Relaxed structures from a DFT study of W on Y's site in YAl3N4 (Cm)

They can include metastable forms and reference structures, such as a clean host or a free molecule. Learned potentials proposed many of the starting structures, and made any amorphous part.

A periodic cell (Al27N36WY8, charge -2, atomic moments summing to 0.8 μB), relaxed in r2SCAN:
72
Lattice="0 -9.8123 0 9.1326 0 5.0285 -8.6343 -4.9061 5.0669" pbc="T T T"
N 0.134 -4.909 1.238
N 0.123 -8.435 1.338
N 0.115 -1.373 1.328
N 2.988 -9.811 1.752
Al 1.851 -8.265 2.068
Al 1.809 -4.908 2.058
Al 1.845 -1.541 2.065
Al -1.363 -11.369 2.424
Al -1.36 -8.247 2.426
Al -1.341 -4.904 2.369
N -1.214 -6.554 3.342
N -1.211 -3.249 3.338
N -1.266 -9.81 3.516
N 4.803 -8.15 3.504
N 4.692 -4.909 3.472
N 4.796 -1.669 3.504
N -4.709 -9.805 3.946
N 1.288 -8.188 3.938
N 1.27 -4.903 3.934
N 1.289 -1.618 3.937
N -4.593 -6.512 4.032
N -4.581 -3.288 4.033
N 7.318 -9.816 4.059
Al 0.379 -6.575 4.402
Al 0.38 -3.232 4.4
Al -5.551 -11.498 4.455
Al 0.377 -9.81 4.481
Al 6.413 -8.198 4.518
Al -5.556 -8.122 4.461
Al 6.352 -4.905 4.48
Al 6.408 -1.615 4.518
Al -5.587 -4.899 4.778
W -8.18 -4.893 4.851
Y 3.228 -8.155 5.018
Y 3.226 -1.654 5.024
Y -8.565 -11.618 5.073
Y -2.812 -9.818 5.053
Y -8.567 -8.015 5.08
Y -2.609 -6.519 5.095
Y 3.181 -4.904 5.093
Y -2.601 -3.297 5.099
N 0 -12.944 6.342
N 3.326 -9.807 6.335
N 0.002 -6.686 6.341
N -2.621 -11.432 6.412
N -2.621 -8.199 6.411
N 3.316 -6.543 6.44
N 3.311 -3.27 6.446
N -5.864 -11.469 6.533
N 0.077 -9.812 6.502
N -5.869 -8.155 6.534
N 5.995 -8.175 6.54
N -2.452 -4.911 6.49
N 5.988 -4.903 6.495
N 5.99 -1.632 6.538
Al -0.901 -11.409 7.129
Al 5.015 -9.809 7.119
Al -0.901 -8.217 7.13
Al 5.036 -6.526 7.188
Al -0.669 -4.909 7.245
Al 5.035 -3.279 7.189
Al 1.713 -13.007 7.408
Al 1.716 -6.619 7.393
Al -4.065 -11.458 7.544
Al 1.845 -9.805 7.471
Al -4.066 -8.17 7.544
Al -3.909 -4.908 7.632
N 1.196 -4.91 7.956
N 1.978 -11.418 8.42
N 1.973 -8.194 8.425
N -1.382 -11.436 9.029
N -1.381 -8.187 9.032

A periodic cell (Al54N72WY17, charge +3), relaxed in r2SCAN:
144
Lattice="-6.4205 -3.2708 -10.0826 -5.9223 -11.4476 0.0128 -11.8446 6.5415 0.0256" pbc="T T T"
Y -18.253 -9.807 -10.052
Y -12.328 -8.17 -10.067
Y -18.241 -6.535 -10.055
Y -18.235 -3.274 -10.051
Y -12.315 -11.458 -10.045
Y -18.23 0.007 -10.036
N -12.202 -13.327 -8.869
N -18.126 1.876 -8.861
N -12.179 -9.827 -8.724
N -18.105 -8.169 -8.704
N -12.187 -6.541 -8.715
N -18.123 -4.904 -8.692
N -12.197 -3.276 -8.726
N -18.103 -1.62 -8.707
N -12.197 -0.006 -8.726
N -15.442 -9.81 -8.598
N -21.318 -8.175 -8.554
N -9.518 -8.183 -8.609
N -15.441 -6.539 -8.601
N -21.398 -4.925 -8.585
N -9.511 -4.909 -8.614
N -15.444 -3.272 -8.604
N -9.516 -1.633 -8.618
N -15.476 0.018 -8.609
Al -10.479 -9.805 -7.968
Al -16.396 -8.168 -7.968
Al -10.496 -6.563 -7.966
Al -16.403 -4.908 -7.968
Al -10.514 -3.274 -7.975
Al -16.394 -1.648 -7.963
Al -10.502 0.022 -7.976
Al -16.303 1.664 -7.966
Al -22.226 -6.571 -7.946
Al -13.677 -9.805 -7.629
Al -19.539 -8.174 -7.553
Al -13.676 -6.541 -7.61
Al -19.59 -4.901 -7.577
Al -7.811 -4.874 -7.63
Al -13.679 -3.279 -7.611
Al -7.816 -1.671 -7.632
Al -19.6 -1.637 -7.614
Al -13.664 -0.007 -7.6
N -13.511 -11.492 -6.706
N -7.584 -6.498 -6.715
N -7.615 -3.271 -6.67
N -13.547 -8.188 -6.617
N -19.491 -6.533 -6.571
N -13.55 -4.911 -6.612
N -19.484 -3.253 -6.591
N -13.556 -1.64 -6.625
N -13.552 1.627 -6.613
N -5.124 -1.642 -6.196
N -16.972 1.649 -6.179
N -11.036 -9.819 -6.107
N -16.973 -8.174 -6.092
N -11.029 -6.549 -6.099
N -16.972 -4.903 -6.091
N -11.043 -3.275 -6.114
N -16.952 -1.633 -6.097
N -11.041 -0.002 -6.109
Al -11.924 -11.45 -5.632
Al -11.928 -8.18 -5.587
Al -17.85 -6.538 -5.588
Al -11.931 -4.915 -5.591
Al -17.846 -3.262 -5.602
Al -6.005 -3.268 -5.632
Al -11.935 -1.639 -5.597
Al -17.835 0.005 -5.617
Al -11.931 1.629 -5.583
Y -9.093 0.011 -5.062
Y -9.122 -9.833 -4.985
Y -15.041 -8.149 -4.999
Y -9.079 -6.547 -5.049
Y -15.047 -4.908 -4.997
Y -9.12 -3.271 -5.024
Y -15.025 -1.662 -4.987
Y -3.223 -1.615 -4.998
Y -15.055 1.634 -5.007
N -8.963 -8.174 -3.677
N -8.977 -4.916 -3.695
N -8.976 -1.618 -3.705
N -14.903 -0.006 -3.667
N -8.975 1.638 -3.697
N -14.882 3.277 -3.663
N -8.9 -11.452 -3.577
N -14.935 -6.516 -3.6
N -6.302 -6.531 -3.594
N -14.94 -3.305 -3.594
N -6.287 -3.261 -3.593
N -12.253 -1.652 -3.557
N -6.272 -0.002 -3.581
N -12.229 1.629 -3.551
N -12.231 -8.173 -3.535
N -18.119 -6.543 -3.502
N -12.246 -4.911 -3.547
N -18.124 -3.266 -3.508
Al -19.017 -4.907 -2.96
Al -7.272 -1.629 -2.955
Al -7.264 -8.152 -2.934
Al -13.2 -6.53 -2.904
Al -7.271 -4.899 -2.949
Al -13.201 -3.289 -2.904
Al -13.193 -0.01 -2.925
Al -7.271 1.64 -2.948
Al -13.184 3.248 -2.917
Al -10.45 -8.168 -2.566
Al -10.461 -4.911 -2.578
Al -4.521 -3.265 -2.578
Al -10.462 -1.64 -2.587
Al -16.386 0.027 -2.565
Al -4.52 0.002 -2.557
Al -10.459 1.603 -2.583
Al -16.413 -6.628 -2.542
Al -16.419 -3.185 -2.543
N -10.27 -9.821 -1.557
N -10.331 -6.543 -1.58
N -4.405 -4.892 -1.594
N -10.338 -3.273 -1.6
N -4.349 -1.621 -1.564
N -10.335 -0.014 -1.593
N -10.353 3.231 -1.562
N -16.281 -1.597 -1.543
N -16.416 -4.905 -1.316
N -7.8 -8.152 -1.053
N -7.826 -4.898 -1.081
N -7.828 -1.635 -1.091
N -13.751 -0.01 -1.05
N -7.834 1.635 -1.08
N -13.797 -6.523 -1.03
N -13.793 -3.288 -1.025
N -13.722 3.251 -1.036
N -1.669 0.002 -0.907
Al -8.723 -6.513 -0.553
Al -8.723 -3.267 -0.57
Al -8.722 -0.008 -0.568
Al -8.721 3.256 -0.555
Al -8.723 -9.718 -0.489
Al -2.8 -1.727 -0.496
Al -14.643 -1.625 -0.534
Al -14.642 1.615 -0.533
Al -14.601 -4.904 -0.435
W -17.765 -4.906 0.028
Y -5.915 -1.641 0.01
Y -5.909 1.628 0.007

A periodic cell (Al54N72WY17, charge +1, atomic moments summing to 1.7 μB), relaxed in r2SCAN:
144
Lattice="-6.4205 -3.2708 -10.0826 -5.9223 -11.4476 0.0128 -11.8446 6.5415 0.0256" pbc="T T T"
Y -18.267 -9.807 -10.052
Y -12.324 -8.226 -10.065
Y -18.245 -3.217 -10.052
Y -12.32 -11.58 -10.038
Y -18.234 0.135 -10.026
N -12.183 -13.352 -8.741
N -12.181 -9.891 -8.74
N -18.091 -8.164 -8.714
N -12.183 -6.568 -8.729
N -18.118 -4.877 -8.717
N -12.196 -3.283 -8.732
N -18.108 -1.553 -8.727
N -12.191 -0.008 -8.727
N -18.109 1.909 -8.733
N -15.436 -9.819 -8.598
N -21.301 -8.173 -8.558
N -9.522 -8.188 -8.614
N -15.439 -6.535 -8.6
N -21.389 -4.938 -8.583
N -9.507 -4.903 -8.622
N -15.45 -3.254 -8.604
N -9.507 -1.647 -8.624
N -15.469 0.039 -8.602
Al -10.483 -9.833 -7.984
Al -16.388 -8.174 -7.974
Al -10.483 -6.556 -7.984
Al -16.407 -4.895 -7.978
Al -10.497 -3.277 -7.986
Al -16.407 -1.608 -7.975
Al -10.484 0 -7.986
Al -16.38 1.705 -7.961
Al -22.299 -6.602 -7.944
Al -13.664 -9.837 -7.63
Al -19.549 -8.171 -7.58
Al -13.671 -6.551 -7.623
Al -19.595 -4.9 -7.601
Al -7.759 -4.844 -7.62
Al -13.678 -3.273 -7.62
Al -7.759 -1.7 -7.62
Al -19.593 -1.611 -7.621
Al -13.674 0.007 -7.613
N -13.517 -11.495 -6.673
N -7.596 -6.496 -6.688
N -13.541 -8.199 -6.635
N -19.461 -6.531 -6.601
N -13.553 -4.916 -6.629
N -7.65 -3.271 -6.579
N -19.473 -3.248 -6.625
N -13.56 -1.633 -6.631
N -13.531 1.636 -6.622
N -11.039 -9.821 -6.113
N -16.957 -8.176 -6.099
N -11.036 -6.546 -6.112
N -16.969 -4.895 -6.106
N -11.064 -3.275 -6.124
N -16.962 -1.622 -6.106
N -5.113 -1.644 -6.133
N -11.035 -0.009 -6.115
N -16.963 1.653 -6.113
Al -11.922 -11.458 -5.614
Al -11.926 -8.184 -5.602
Al -17.843 -6.538 -5.594
Al -11.94 -4.915 -5.603
Al -17.853 -3.255 -5.608
Al -6.016 -3.266 -5.588
Al -11.943 -1.636 -5.605
Al -17.844 0.017 -5.601
Al -11.92 1.629 -5.593
Y -9.094 0.002 -5.051
Y -9.112 -9.815 -5.018
Y -15.03 -8.162 -5.007
Y -20.954 -6.537 -4.984
Y -9.09 -6.534 -5.047
Y -15.05 -4.906 -5.011
Y -9.162 -3.268 -4.996
Y -15.042 -1.651 -5
Y -15.033 1.633 -5.012
N -8.972 -8.168 -3.687
N -8.982 -4.919 -3.672
N -8.981 -1.614 -3.677
N -14.906 -0.006 -3.665
N -8.981 1.636 -3.691
N -14.886 3.27 -3.661
N -8.937 -11.445 -3.639
N -14.932 -6.522 -3.628
N -6.308 -6.528 -3.582
N -12.245 -4.91 -3.552
N -14.937 -3.294 -3.625
N -6.298 -3.26 -3.554
N -12.248 -1.649 -3.556
N -6.296 0.002 -3.571
N -12.23 1.626 -3.558
N -12.238 -8.173 -3.547
N -18.139 -6.545 -3.543
N -18.144 -3.26 -3.548
Al -19.06 -4.903 -2.96
Al -7.269 -8.154 -2.938
Al -13.209 -6.532 -2.913
Al -7.274 -4.898 -2.934
Al -13.212 -3.285 -2.914
Al -7.276 -1.63 -2.938
Al -13.198 -0.009 -2.925
Al -7.277 1.64 -2.944
Al -13.184 3.253 -2.919
Al -10.452 -8.173 -2.571
Al -10.467 -4.915 -2.564
Al -4.523 -3.264 -2.575
Al -10.468 -1.633 -2.57
Al -16.39 0.018 -2.556
Al -4.531 0.003 -2.583
Al -10.465 1.619 -2.575
Al -16.417 -6.592 -2.545
Al -16.422 -3.218 -2.545
N -10.287 -9.821 -1.579
N -10.34 -6.548 -1.573
N -4.406 -4.893 -1.593
N -10.343 -3.272 -1.588
N -16.281 -1.606 -1.556
N -4.362 -1.617 -1.584
N -10.338 -0.006 -1.585
N -10.354 3.242 -1.574
N -16.399 -4.905 -1.457
N -7.813 -8.158 -1.066
N -7.834 -4.9 -1.067
N -7.83 -1.631 -1.07
N -13.756 -0.011 -1.054
N -7.833 1.643 -1.073
N -13.798 -6.521 -1.045
N -13.798 -3.289 -1.044
N -1.764 0.002 -1.038
N -13.729 3.254 -1.046
Al -8.718 -6.534 -0.551
Al -8.724 -3.268 -0.558
Al -8.723 0.001 -0.559
Al -8.733 3.267 -0.554
Al -8.695 -9.773 -0.537
Al -14.65 -4.903 -0.468
Al -2.77 -1.672 -0.545
Al -14.656 -1.63 -0.537
Al -14.637 1.629 -0.539
W -17.791 -4.901 -0.077
Y -11.841 -3.252 0.025
Y -5.898 -1.656 0.006
Y -5.897 1.627 0.003

A periodic cell (Al54N72WY17, charge -1, atomic moments summing to 1.5 μB), relaxed in r2SCAN:
144
Lattice="-6.4205 -3.2708 -10.0826 -5.9223 -11.4476 0.0128 -11.8446 6.5415 0.0256" pbc="T T T"
Y -12.324 -8.265 -10.065
Y -18.261 -6.514 -10.053
Y -12.327 -4.939 -10.068
Y -18.25 -3.182 -10.053
Y -18.246 -9.811 -10.029
N -12.189 -9.934 -8.755
N -18.117 -1.498 -8.761
N -12.171 -13.357 -8.724
N -18.082 -8.154 -8.707
N -12.198 -6.59 -8.734
N -18.108 -4.858 -8.73
N -12.208 -3.289 -8.723
N -12.19 -0.019 -8.709
N -18.113 1.924 -8.747
N -15.444 -9.821 -8.599
N -9.54 -8.194 -8.627
N -15.439 -6.531 -8.599
N -21.371 -4.945 -8.585
N -9.533 -4.917 -8.613
N -15.456 -3.241 -8.607
N -9.514 -1.65 -8.617
N -15.453 0.049 -8.602
N -21.271 -8.175 -8.544
Al -10.498 -9.861 -8.002
Al -16.384 -8.173 -7.966
Al -22.326 -6.618 -7.963
Al -10.493 -6.56 -7.992
Al -16.407 -4.884 -7.977
Al -10.496 -3.283 -7.988
Al -16.425 -1.572 -7.993
Al -10.477 -0.015 -7.981
Al -16.435 1.735 -7.987
Al -7.723 -4.827 -7.652
Al -13.653 -9.863 -7.642
Al -19.549 -8.166 -7.58
Al -13.675 -6.56 -7.618
Al -19.595 -4.894 -7.62
Al -13.692 -3.268 -7.611
Al -7.726 -1.714 -7.637
Al -19.594 -1.587 -7.648
Al -13.684 0.009 -7.608
N -13.519 -11.503 -6.661
N -7.613 -6.491 -6.689
N -19.468 -3.234 -6.67
N -13.541 -8.214 -6.644
N -19.442 -6.519 -6.608
N -13.574 -4.919 -6.624
N -7.668 -3.272 -6.563
N -13.577 -1.633 -6.612
N -13.511 1.639 -6.619
N -11.033 -9.827 -6.116
N -16.949 -8.171 -6.092
N -11.057 -6.547 -6.118
N -16.964 -4.885 -6.112
N -11.08 -3.277 -6.121
N -16.97 -1.605 -6.129
N -5.108 -1.646 -6.119
N -11.035 -0.015 -6.104
N -16.97 1.658 -6.105
Al -11.917 -11.464 -5.614
Al -11.927 -8.195 -5.608
Al -17.839 -6.527 -5.582
Al -11.958 -4.915 -5.603
Al -6.025 -3.265 -5.595
Al -17.863 -3.241 -5.628
Al -11.957 -1.637 -5.595
Al -17.857 0.027 -5.614
Al -11.913 1.631 -5.586
Y -9.106 -6.518 -5.064
Y -9.087 -9.808 -5.04
Y -15.02 -8.175 -5.006
Y -20.942 -6.532 -4.996
Y -15.062 -4.901 -4.98
Y -9.174 -3.267 -4.998
Y -15.077 -1.663 -4.978
Y -9.089 -0.011 -5.049
Y -15.036 1.64 -5.035
N -8.955 -11.437 -3.667
N -8.996 -8.153 -3.715
N -8.995 -4.914 -3.67
N -8.986 -1.621 -3.667
N -14.906 0.009 -3.68
N -8.977 1.621 -3.69
N -14.898 3.269 -3.674
N -12.241 -8.181 -3.559
N -14.917 -6.544 -3.635
N -6.32 -6.518 -3.593
N -12.259 -4.906 -3.556
N -14.979 -3.292 -3.593
N -6.313 -3.263 -3.557
N -18.19 -3.234 -3.631
N -12.258 -1.651 -3.55
N -6.307 -0.002 -3.574
N -12.229 1.628 -3.556
N -18.145 -6.538 -3.546
Al -7.287 -8.15 -2.965
Al -13.203 -6.545 -2.909
Al -19.08 -4.864 -2.91
Al -7.282 -4.896 -2.94
Al -13.248 -3.284 -2.902
Al -7.275 -1.633 -2.936
Al -13.206 -0.003 -2.927
Al -7.273 1.63 -2.943
Al -13.197 3.266 -2.921
Al -10.455 -8.172 -2.578
Al -10.482 -4.91 -2.567
Al -4.538 -3.266 -2.586
Al -10.477 -1.636 -2.565
Al -16.393 0.022 -2.564
Al -4.529 0.003 -2.589
Al -10.461 1.617 -2.572
Al -16.405 -6.595 -2.53
Al -16.504 -3.272 -2.463
N -10.309 -9.811 -1.591
N -10.359 -6.538 -1.583
N -4.418 -4.891 -1.605
N -10.345 -3.273 -1.584
N -16.259 -1.575 -1.576
N -4.41 -1.629 -1.599
N -10.339 -0.011 -1.584
N -10.325 3.223 -1.583
N -16.276 -4.986 -1.479
N -7.865 -8.131 -1.106
N -7.838 -4.896 -1.069
N -7.837 -1.632 -1.067
N -13.756 -0.005 -1.06
N -1.927 -0.045 -1.068
N -7.823 1.63 -1.071
N -13.766 3.25 -1.058
N -13.749 -6.548 -1.04
N -13.783 -3.29 -1.032
Al -8.678 -9.795 -0.566
Al -8.728 -6.532 -0.566
Al -8.724 -3.27 -0.557
Al -2.802 -1.67 -0.552
Al -8.725 0.002 -0.557
Al -14.645 1.632 -0.551
Al -8.722 3.263 -0.55
Al -14.639 -4.927 -0.463
Al -14.663 -1.63 -0.543
W -17.839 -4.781 -0.266
Y -5.928 -8.398 -0.028
Y -5.886 1.623 0.009
Y -11.827 3.507 0.012

A periodic cell (Al54N72WY17, atomic moments summing to 0.9 μB), relaxed in r2SCAN:
144
Lattice="-6.4205 -3.2708 -10.0826 -5.9223 -11.4476 0.0128 -11.8446 6.5415 0.0256" pbc="T T T"
Y -12.33 -11.673 -10.052
Y -18.278 -9.808 -10.052
Y -12.326 -8.264 -10.065
Y -18.248 -3.179 -10.053
Y -18.242 0.229 -10.039
N -12.186 -9.934 -8.754
N -12.169 -13.388 -8.698
N -18.081 -8.16 -8.724
N -12.185 -6.586 -8.739
N -18.114 -4.859 -8.733
N -12.196 -3.292 -8.738
N -18.112 -1.509 -8.742
N -12.186 -0.012 -8.731
N -18.095 1.946 -8.686
N -15.434 -9.824 -8.6
N -21.279 -8.174 -8.554
N -9.528 -8.196 -8.62
N -15.439 -6.532 -8.603
N -21.382 -4.948 -8.583
N -9.503 -4.906 -8.629
N -15.453 -3.243 -8.608
N -9.501 -1.654 -8.632
N -15.46 0.05 -8.6
Al -10.493 -9.855 -7.997
Al -16.382 -8.178 -7.98
Al -10.48 -6.559 -7.997
Al -16.408 -4.886 -7.987
Al -10.489 -3.282 -7.996
Al -16.419 -1.583 -7.986
Al -10.475 -0.011 -7.994
Al -16.402 1.729 -7.954
Al -22.321 -6.625 -7.94
Al -13.655 -9.858 -7.636
Al -19.544 -8.17 -7.592
Al -13.67 -6.557 -7.63
Al -19.595 -4.897 -7.617
Al -7.731 -4.827 -7.615
Al -13.68 -3.273 -7.626
Al -7.729 -1.72 -7.614
Al -19.588 -1.595 -7.633
Al -13.676 0.009 -7.622
N -13.516 -11.503 -6.661
N -7.601 -6.492 -6.679
N -13.541 -8.207 -6.645
N -19.445 -6.527 -6.62
N -13.56 -4.92 -6.635
N -19.468 -3.242 -6.645
N -13.561 -1.633 -6.636
N -13.516 1.637 -6.63
N -7.67 -3.273 -6.538
N -11.044 -9.824 -6.119
N -16.948 -8.178 -6.106
N -11.042 -6.546 -6.121
N -16.967 -4.891 -6.116
N -11.074 -3.278 -6.133
N -16.965 -1.614 -6.113
N -5.106 -1.646 -6.104
N -11.031 -0.016 -6.12
N -16.955 1.653 -6.082
Al -11.919 -11.464 -5.608
Al -11.929 -8.187 -5.612
Al -17.838 -6.539 -5.605
Al -11.948 -4.917 -5.612
Al -6.02 -3.268 -5.573
Al -17.855 -3.248 -5.621
Al -11.947 -1.638 -5.612
Al -17.846 0.023 -5.596
Al -11.912 1.626 -5.6
Y -9.097 -6.524 -5.053
Y -9.093 -0.007 -5.051
Y -9.111 -9.804 -5.043
Y -15.025 -8.167 -5.01
Y -20.938 -6.546 -5
Y -15.055 -4.906 -5.01
Y -9.184 -3.268 -4.983
Y -15.049 -1.65 -5.006
Y -15.018 1.629 -5.018
N -8.954 -11.44 -3.678
N -8.983 -8.162 -3.7
N -8.99 -4.92 -3.662
N -8.984 -1.614 -3.666
N -14.908 -0.009 -3.668
N -8.983 1.63 -3.693
N -14.89 3.264 -3.667
N -12.246 -8.172 -3.554
N -18.152 -6.549 -3.571
N -14.944 -6.527 -3.632
N -6.316 -6.526 -3.582
N -12.255 -4.91 -3.557
N -18.158 -3.254 -3.577
N -14.95 -3.29 -3.63
N -12.25 -1.652 -3.559
N -6.304 0.002 -3.567
N -12.231 1.619 -3.567
N -6.305 -3.261 -3.54
Al -19.077 -4.901 -2.995
Al -7.279 -8.149 -2.945
Al -13.223 -6.533 -2.916
Al -7.279 -4.897 -2.93
Al -13.227 -3.285 -2.917
Al -7.278 -1.631 -2.933
Al -13.202 -0.013 -2.926
Al -7.28 1.638 -2.944
Al -13.188 3.247 -2.922
Al -10.456 -8.171 -2.578
Al -10.477 -4.916 -2.56
Al -4.525 -3.267 -2.578
Al -10.474 -1.632 -2.564
Al -16.395 0.017 -2.557
Al -4.529 0.003 -2.597
Al -10.467 1.617 -2.575
Al -16.435 -6.594 -2.539
Al -16.441 -3.216 -2.538
N -10.291 -9.819 -1.593
N -10.353 -6.548 -1.573
N -4.413 -4.895 -1.596
N -10.348 -3.273 -1.584
N -16.279 -1.597 -1.563
N -4.362 -1.617 -1.597
N -10.338 -0.008 -1.585
N -10.351 3.23 -1.581
N -16.405 -4.907 -1.494
N -7.83 -8.142 -1.082
N -7.84 -4.898 -1.063
N -7.83 -1.629 -1.064
N -13.757 -0.016 -1.057
N -1.809 0.003 -1.11
N -7.83 1.644 -1.072
N -13.742 3.237 -1.06
N -13.806 -6.52 -1.049
N -13.806 -3.293 -1.049
Al -8.68 -9.775 -0.563
Al -8.722 -6.536 -0.554
Al -8.725 -3.268 -0.556
Al -2.753 -1.671 -0.57
Al -8.723 0.004 -0.557
Al -8.74 3.267 -0.553
Al -14.671 -4.904 -0.469
Al -14.664 -1.631 -0.538
Al -14.638 1.627 -0.546
W -17.841 -4.904 -0.169
Y -11.853 -3.243 0.023
Y -5.886 -1.669 0.001
Y -5.887 1.622 -0.002

A periodic cell (Al54N72WY17, charge +2, atomic moments summing to 0.9 μB), relaxed in r2SCAN:
144
Lattice="-6.4205 -3.2708 -10.0826 -5.9223 -11.4476 0.0128 -11.8446 6.5415 0.0256" pbc="T T T"
Y -18.264 -9.807 -10.056
Y -12.33 -8.192 -10.068
Y -18.242 -3.254 -10.055
Y -12.32 -11.486 -10.043
Y -18.236 0.039 -10.035
N -12.202 -13.31 -8.806
N -18.119 1.863 -8.799
N -12.183 -9.845 -8.727
N -18.107 -8.168 -8.71
N -12.19 -6.551 -8.722
N -18.124 -4.897 -8.705
N -12.2 -3.277 -8.729
N -18.109 -1.601 -8.715
N -12.2 -0.005 -8.728
N -15.443 -9.813 -8.599
N -21.331 -8.174 -8.567
N -9.522 -8.183 -8.613
N -15.444 -6.538 -8.601
N -21.395 -4.926 -8.587
N -9.516 -4.905 -8.621
N -15.45 -3.268 -8.605
N -9.52 -1.638 -8.622
N -15.474 0.021 -8.608
Al -10.481 -9.812 -7.974
Al -16.4 -8.171 -7.972
Al -22.266 -6.573 -7.953
Al -10.493 -6.556 -7.977
Al -16.409 -4.905 -7.973
Al -10.509 -3.274 -7.981
Al -16.401 -1.636 -7.968
Al -10.498 0.012 -7.984
Al -16.344 1.669 -7.972
Al -13.678 -9.814 -7.627
Al -19.555 -8.173 -7.57
Al -13.677 -6.544 -7.616
Al -19.596 -4.901 -7.588
Al -7.799 -4.87 -7.634
Al -13.682 -3.277 -7.616
Al -7.803 -1.673 -7.633
Al -19.602 -1.629 -7.615
Al -13.673 -0.003 -7.608
N -13.523 -11.487 -6.688
N -7.598 -6.502 -6.701
N -13.549 -8.19 -6.623
N -19.485 -6.534 -6.587
N -13.554 -4.912 -6.621
N -19.483 -3.254 -6.606
N -7.63 -3.271 -6.645
N -13.562 -1.638 -6.628
N -13.552 1.631 -6.621
N -5.124 -1.641 -6.174
N -16.975 1.648 -6.157
N -11.039 -9.819 -6.109
N -16.973 -8.175 -6.097
N -11.037 -6.547 -6.107
N -16.976 -4.902 -6.099
N -11.054 -3.274 -6.118
N -16.962 -1.63 -6.102
N -11.045 -0.004 -6.114
Al -11.929 -11.452 -5.626
Al -11.931 -8.181 -5.594
Al -17.854 -6.539 -5.587
Al -11.938 -4.914 -5.597
Al -17.854 -3.262 -5.6
Al -6.013 -3.267 -5.621
Al -11.943 -1.638 -5.601
Al -17.845 0.008 -5.612
Al -11.934 1.63 -5.591
Y -9.102 0.008 -5.056
Y -9.118 -9.827 -4.995
Y -15.045 -8.156 -5.003
Y -9.09 -6.543 -5.047
Y -15.052 -4.908 -5.006
Y -9.134 -3.27 -5.02
Y -15.039 -1.658 -4.994
Y -3.212 -1.621 -5.009
Y -15.053 1.633 -5.013
N -8.967 -8.172 -3.68
N -8.981 -4.914 -3.688
N -8.98 -1.619 -3.695
N -14.907 -0.006 -3.668
N -8.98 1.638 -3.692
N -14.886 3.272 -3.666
N -8.918 -11.451 -3.603
N -14.934 -6.52 -3.617
N -6.306 -6.53 -3.59
N -12.246 -4.911 -3.55
N -14.939 -3.301 -3.613
N -6.294 -3.261 -3.581
N -12.252 -1.65 -3.557
N -6.286 -0.001 -3.579
N -12.231 1.628 -3.557
N -12.235 -8.173 -3.541
N -18.132 -6.544 -3.521
N -18.137 -3.265 -3.526
Al -7.276 -1.63 -2.95
Al -7.265 -8.156 -2.938
Al -13.206 -6.532 -2.912
Al -19.042 -4.906 -2.932
Al -7.274 -4.899 -2.945
Al -13.209 -3.287 -2.913
Al -13.198 -0.008 -2.928
Al -7.275 1.639 -2.947
Al -13.185 3.253 -2.923
Al -10.451 -8.172 -2.567
Al -10.465 -4.913 -2.574
Al -4.523 -3.263 -2.578
Al -10.467 -1.638 -2.581
Al -16.39 0.02 -2.563
Al -4.528 0.002 -2.571
Al -10.464 1.612 -2.579
Al -16.415 -6.597 -2.541
Al -16.421 -3.217 -2.542
N -10.279 -9.823 -1.569
N -10.336 -6.546 -1.578
N -4.408 -4.893 -1.596
N -10.342 -3.273 -1.595
N -16.286 -1.607 -1.551
N -4.357 -1.62 -1.576
N -10.337 -0.01 -1.592
N -10.357 3.24 -1.568
N -16.417 -4.909 -1.404
N -7.804 -8.157 -1.059
N -7.833 -4.9 -1.078
N -7.829 -1.635 -1.083
N -13.757 -0.009 -1.055
N -7.834 1.638 -1.078
N -13.801 -6.524 -1.041
N -13.8 -3.288 -1.039
N -1.707 0.004 -0.963
N -13.725 3.256 -1.044
Al -8.723 -6.525 -0.554
Al -8.726 -3.267 -0.566
Al -8.722 -0.004 -0.565
Al -8.728 3.26 -0.557
Al -8.699 -9.762 -0.521
Al -14.638 -4.904 -0.466
Al -2.776 -1.681 -0.529
Al -14.652 -1.627 -0.539
Al -14.641 1.625 -0.539
W -17.747 -4.904 0.033
Y -11.836 -3.263 0.023
Y -5.905 -1.644 0.007
Y -5.901 1.629 0.003

A periodic cell (Al27N36WY8, charge +3), relaxed in HSE06:
72
Lattice="0 -9.8123 0 9.1326 0 5.0285 -8.6343 -4.9061 5.0669" pbc="T T T"
N 0.116 -8.423 1.163
N 0.115 -1.388 1.164
N 0.146 -4.906 1.31
Al 1.941 -8.207 2.074
Al 1.853 -4.904 2.075
Al 1.941 -1.601 2.074
Al -1.415 -11.415 2.44
Al -1.415 -8.21 2.44
Al -1.356 -4.907 2.404
N -1.213 -9.812 3.399
N -1.2 -6.575 3.365
N 4.706 -4.907 3.423
N -1.199 -3.238 3.365
N 4.761 -8.189 3.471
N 4.759 -1.627 3.47
N 1.292 -8.182 3.867
N 1.289 -4.903 3.931
N 1.293 -1.625 3.868
N -4.631 -9.809 3.967
N -4.651 -6.514 4
N -4.649 -3.292 4
N 7.454 -9.807 4.117
Al 0.402 -9.81 4.429
Al 0.416 -6.545 4.394
Al 0.416 -3.263 4.394
Al -5.519 -11.442 4.483
Al -5.519 -8.178 4.483
Al 6.318 -8.081 4.529
Al 6.317 -4.904 4.457
Al 6.317 -1.727 4.529
Al -5.484 -4.903 4.582
Y 3.205 -8.159 5.042
Y -2.676 -6.526 5.046
Y 3.206 -4.907 5.042
Y -2.675 -3.288 5.046
Y 3.204 -1.654 5.042
Y -8.613 -11.461 5.063
Y -2.696 -9.813 5.051
Y -8.613 -8.162 5.065
N -2.568 -11.466 6.378
N 3.331 -9.813 6.356
N -2.568 -8.161 6.378
N 3.309 -6.52 6.429
N 3.309 -3.294 6.429
N -5.851 -11.469 6.514
N 0.098 -9.811 6.474
N -5.852 -8.151 6.514
N 6.003 -8.164 6.496
N 0.129 -6.547 6.503
N -2.49 -4.907 6.454
N 5.999 -4.904 6.495
N 0.129 -3.262 6.503
N 6.003 -1.645 6.494
N -5.755 -4.904 6.557
Al -0.865 -11.436 7.127
Al 5.021 -9.811 7.126
Al -0.865 -8.186 7.128
Al -0.759 -4.904 7.059
Al 5.029 -6.511 7.151
Al 5.029 -3.299 7.151
Al 1.831 -13.005 7.49
Al -4.025 -11.455 7.513
Al 1.859 -9.814 7.475
Al -4.026 -8.173 7.512
Al 1.831 -6.623 7.49
Al -3.982 -4.907 7.547
N 1.98 -11.426 8.496
N 1.979 -8.203 8.496
N 1.823 -4.905 8.737
N -1.394 -11.429 9.016
N -1.394 -8.189 9.016
W 0.477 -4.906 10.066
